Relaxed point defects in Ba3Ho2O6 (I4/mmm)

Each is one defect in a periodic cell, named by the atoms that it adds and removes. Nearby atoms may have rearranged, and its site needn't be the most stable one. Unless it was free, the lattice is the bulk crystal's, which may come from another functional.

Ce in place of one Ba atom (Ba14CeHo10O30, charge +1, atomic moments summing to 1 μB), relaxed in HSE06:
55
Lattice="8.7069 -4.3534 0 -4.3534 -8.7069 0 -2.1767 -2.1767 -10.7203" pbc="T T T"
Ba -2.181 -10.875 -10.719
Ba 2.176 -10.83 -10.687
Ba -2.187 -6.531 -10.711
Ba 2.192 -6.508 -10.717
O -4.554 -10.835 -9.268
O 4.552 -6.453 -9.208
O -2.183 -4.249 -9.226
O -2.157 -8.73 -9.074
O 0.03 -10.866 -8.954
O 2.132 -4.319 -9.004
O 2.201 -8.618 -8.887
O 4.392 -10.838 -8.777
O -0.06 -6.494 -8.831
Ho -4.336 -8.717 -8.569
Ho 4.401 -8.619 -8.596
Ho -0.05 -4.306 -8.61
Ho 0.004 -13.036 -8.544
O 2.188 -12.928 -8.472
Ho -0.017 -8.69 -8.519
Ba 2.225 -10.805 -6.845
Ba -2.19 -6.59 -6.77
Ba 2.176 -6.456 -6.799
Ba 6.543 -6.495 -6.789
Ba -2.149 -10.884 -6.738
O -4.026 -8.875 -6.517
O 4.456 -8.438 -6.52
O 4.088 -4.451 -6.467
O -0.145 -4.212 -6.522
O -0.099 -8.769 -6.427
O 2.523 -10.929 -4.21
O -2.447 -6.508 -4.19
O 2.084 -6.487 -4.246
O 6.577 -6.358 -4.22
O 2.014 -2.322 -4.206
Ba -4.323 -8.752 -4.002
Ba 4.384 -8.707 -3.979
Ba 0.008 -4.353 -3.952
Ba 4.33 -4.396 -3.922
Ba 0.038 -8.697 -3.84
Ho 2.163 -6.532 -2.165
Ho 2.265 -10.919 -2.125
Ho -2.235 -6.544 -2.105
Ho 6.541 -6.507 -2.144
Ho 2.172 -2.209 -2.143
O 0.052 -10.908 -1.973
O -0.048 -6.594 -1.887
O -2.277 -8.741 -1.761
O 2.25 -8.727 -1.809
O 4.361 -6.473 -1.813
O -2.202 -4.345 -1.792
O 2.141 -4.368 -1.693
O 6.667 -4.365 -1.595
O 0.004 -2.073 -1.593
O 4.371 -11.018 -1.246
Ce -0.003 -0.117 -0.094

Ce in place of one Ba atom (Ba14CeHo10O30, atomic moments summing to 1.5 μB), relaxed in HSE06:
55
Lattice="8.7069 -4.3534 0 -4.3534 -8.7069 0 -2.1767 -2.1767 -10.7203" pbc="T T T"
Ba 2.116 -10.864 -10.716
Ce 6.513 -6.55 -10.719
O -4.498 -10.882 -9.197
O 4.465 -6.55 -9.171
O -2.177 -4.256 -9.189
O 2.142 -13.153 -9.124
O 4.342 -10.884 -8.853
O 2.152 -4.366 -8.895
O 0.04 -10.937 -8.812
O -2.224 -8.778 -8.836
O 2.217 -8.659 -8.805
O -0.075 -6.5 -8.795
Ho -0.004 -13.122 -8.574
Ho -4.411 -8.739 -8.615
Ho -0.005 -8.719 -8.6
Ho 4.4 -8.682 -8.562
Ho -0.041 -4.315 -8.578
Ba 2.135 -10.9 -6.83
Ba -2.171 -10.823 -6.807
Ba -2.176 -6.59 -6.812
Ba 2.135 -6.551 -6.82
Ba 6.537 -6.526 -6.724
O -4.449 -8.863 -6.538
O -0.025 -8.743 -6.451
O 4.508 -8.55 -6.471
O 4.421 -4.51 -6.482
O -0.14 -4.231 -6.488
O 2.064 -6.468 -4.267
O 2.3 -11.058 -4.246
O -2.268 -10.799 -4.234
O -2.358 -6.652 -4.233
O 6.672 -6.418 -4.183
Ba -4.376 -8.739 -3.989
Ba 0.013 -8.679 -3.889
Ba 4.364 -8.691 -3.898
Ba 0.038 -4.373 -3.916
Ba 4.325 -4.411 -3.908
Ho 2.199 -10.945 -2.154
Ho -2.243 -6.567 -2.138
Ho 2.156 -6.534 -2.122
Ho 6.577 -6.521 -2.109
Ho 2.161 -2.143 -2.14
O 2.236 -8.756 -1.951
O -0.064 -6.594 -1.88
O 4.381 -6.477 -1.944
O 2.122 -4.321 -1.87
O 0.009 -10.896 -1.833
O -2.197 -4.366 -1.822
O -2.289 -8.707 -1.59
O 0.018 -2.08 -1.559
O 4.329 -10.999 -1.517
O 6.65 -4.376 -1.545
Ba 0.017 -8.68 -0.002
Ba 0.04 -4.396 -0.001
Ba 4.317 -4.401 -0.002

Ce in place of one Ba atom (Ba14CeHo10O30, charge -1, atomic moments summing to 1.9 μB), relaxed in HSE06:
55
Lattice="8.7069 -4.3534 0 -4.3534 -8.7069 0 -2.1767 -2.1767 -10.7203" pbc="T T T"
Ba -2.133 -10.832 -10.716
Ba 2.146 -10.766 -10.677
Ba -2.171 -6.536 -10.713
O -4.554 -10.834 -9.254
O 4.584 -6.443 -9.205
O -2.133 -4.255 -9.177
O -2.211 -8.718 -8.982
O 2.154 -4.346 -9.03
O 0.012 -10.887 -8.834
O -0.071 -6.465 -8.773
O 4.406 -10.851 -8.655
Ho -4.373 -8.729 -8.552
Ho -0.029 -8.676 -8.598
O 2.205 -8.605 -8.644
Ho 4.423 -8.628 -8.632
Ho -0.01 -4.286 -8.594
Ho -0.01 -13.06 -8.513
O 2.164 -12.893 -8.492
Ba 2.201 -10.765 -6.874
Ba -2.18 -6.611 -6.805
Ba 2.157 -6.507 -6.781
Ba 6.56 -6.517 -6.764
Ba -2.124 -10.827 -6.749
O -4.104 -8.965 -6.506
O -0.177 -8.752 -6.451
O 4.528 -8.39 -6.497
O -0.093 -4.159 -6.503
O 4.082 -4.52 -6.435
O 1.815 -6.566 -4.266
O 2.482 -10.971 -4.232
O -2.222 -10.836 -4.216
O -2.43 -6.618 -4.202
O 6.709 -6.358 -4.223
Ba -4.343 -8.795 -4.006
Ba 4.399 -8.681 -3.958
Ba 0 -8.639 -3.893
Ba 0.021 -4.363 -3.916
Ba 4.407 -4.371 -3.892
O 4.348 -6.452 -2.175
Ho 2.274 -10.907 -2.135
Ho -2.268 -6.571 -2.106
Ho 2.136 -6.531 -2.141
Ho 6.555 -6.533 -2.101
Ho 2.219 -2.173 -2.148
O 0.077 -10.906 -1.901
O 2.279 -8.735 -1.886
O -2.223 -4.379 -1.93
O 2.13 -4.336 -1.878
O -0.103 -6.589 -1.848
O -2.295 -8.738 -1.653
O 6.683 -4.355 -1.672
O 0.045 -2.088 -1.631
O 4.352 -11.004 -1.239
Ce -0.032 -0.158 -0.096
Ba 4.39 -4.42 -0.001
